Relaxed point defects in AcNi4B (P6/mmm)

Each is one defect in a periodic cell, named by the atoms that it adds and removes. Nearby atoms may have rearranged, and its site needn't be the most stable one. Unless it was free, the lattice is the bulk crystal's, which may come from another functional.

One interstitial H atom (Ac2B2HNi8), relaxed in r2SCAN with the lattice free:
13
Lattice="2.6347 4.5086 0 2.5872 -4.4812 0 0 0 -6.9839" pbc="T T T"
Ni 2.736 -1.486 -6.979
Ni 2.551 1.395 -6.979
Ni 2.643 -0.046 -4.906
Ni 1.35 2.195 -4.906
Ni 3.961 2.208 -4.922
B 2.63 -1.547 -3.502
B 2.657 1.456 -3.502
Ac 2.667 4.449 -3.507
Ni 2.643 -0.046 -2.105
Ni 1.35 2.195 -2.105
Ni 3.961 2.208 -2.068
H 3.961 2.208 -0.371
Ac 2.667 4.449 -0.008
